Relaxed crystal structures

Mo26Sn (Im-3m), relaxed in r2SCAN:
{"group": "Im-3m", "cell": {"a": 9.482}, "sites": [["Sn", "2a", 0, 0, 0], ["Mo", "16f", 0.1707, 0.1707, 0.1707], ["Mo", "12e", 0.3331, 0, 0], ["Mo", "24h", 0, 0.334, 0.334]]}

Mo26Sb (Im-3m), relaxed in r2SCAN:
{"group": "Im-3m", "cell": {"a": 9.481}, "sites": [["Sb", "2a", 0, 0, 0], ["Mo", "16f", 0.1703, 0.1703, 0.1703], ["Mo", "12e", 0.3343, 0, 0], ["Mo", "24h", 0, 0.3339, 0.3339]]}

Mo26Au (Im-3m), relaxed in r2SCAN:
{"group": "Im-3m", "cell": {"a": 9.468}, "sites": [["Au", "2a", 0, 0, 0], ["Mo", "16f", 0.1706, 0.1706, 0.1706], ["Mo", "12e", 0.3315, 0, 0], ["Mo", "24h", 0, 0.3333, 0.3333]]}

ScMo26 (Im-3m), relaxed in r2SCAN:
{"group": "Im-3m", "cell": {"a": 9.478}, "sites": [["Sc", "2a", 0, 0, 0], ["Mo", "16f", 0.1699, 0.1699, 0.1699], ["Mo", "12e", 0.3336, 0, 0], ["Mo", "24h", 0, 0.3339, 0.3339]]}

UMo26 (Im-3m), relaxed in r2SCAN:
{"group": "Im-3m", "cell": {"a": 9.482}, "sites": [["U", "2a", 0, 0, 0], ["Mo", "16f", 0.1653, 0.1653, 0.1653], ["Mo", "12e", 0.3403, 0, 0], ["Mo", "24h", 0, 0.3335, 0.3335]]}

Mo26Sb (Im-3m), relaxed in LDA:
{"group": "Im-3m", "cell": {"a": 9.363}, "sites": [["Sb", "2a", 0, 0, 0], ["Mo", "16f", 0.1701, 0.1701, 0.1701], ["Mo", "12e", 0.335, 0, 0], ["Mo", "24h", 0, 0.3338, 0.3338]]}

Mo26Sb (R-3m), relaxed in r2SCAN:
{"group": "R-3m", "cell": {"a": 13.554, "c": 8.143}, "sites": [["Sb", "3b", 0, 0, 0.5], ["Mo", "6c", 0, 0, 0.1571], ["Mo", "18h", 0.8879, 0.1121, 0.1052], ["Mo", "18h", 0.1133, 0.8867, 0.2242], ["Mo", "18h", 0.2188, 0.7812, 0.1048], ["Mo", "18f", 0.3335, 0, 0]]}
